Relaxed crystal structures

Na2FeO4 (Fd-3m), relaxed in PBE:
{"group": "Fd-3m", "origin": 2, "cell": {"a": 8.964}, "sites": [["Fe", "8a", 0.125, 0.125, 0.125], ["Na", "16d", 0.5, 0.5, 0.5], ["O", "32e", 0.2321, 0.2321, 0.2321]]}

MnAl2O4 (Fd-3m), relaxed in PBE:
{"group": "Fd-3m", "origin": 2, "cell": {"a": 8.26}, "sites": [["Mn", "8a", 0.125, 0.125, 0.125], ["Al", "16d", 0.5, 0.5, 0.5], ["O", "32e", 0.266, 0.266, 0.266]]}

PbCr2O4 (Fd-3m), relaxed in PBE:
{"group": "Fd-3m", "origin": 2, "cell": {"a": 8.969}, "sites": [["Pb", "8a", 0.125, 0.125, 0.125], ["Cr", "16d", 0.5, 0.5, 0.5], ["O", "32e", 0.2742, 0.2742, 0.2742]]}

BaCr2O4 (Fd-3m), relaxed in PBE:
{"group": "Fd-3m", "origin": 2, "cell": {"a": 9.112}, "sites": [["Ba", "8a", 0.125, 0.125, 0.125], ["Cr", "16d", 0.5, 0.5, 0.5], ["O", "32e", 0.2766, 0.2766, 0.2766]]}

MnSc2O4 (Fd-3m), relaxed in PBE:
{"group": "Fd-3m", "origin": 2, "cell": {"a": 8.871}, "sites": [["Mn", "8a", 0.125, 0.125, 0.125], ["Sc", "16d", 0.5, 0.5, 0.5], ["O", "32e", 0.2607, 0.2607, 0.2607]]}
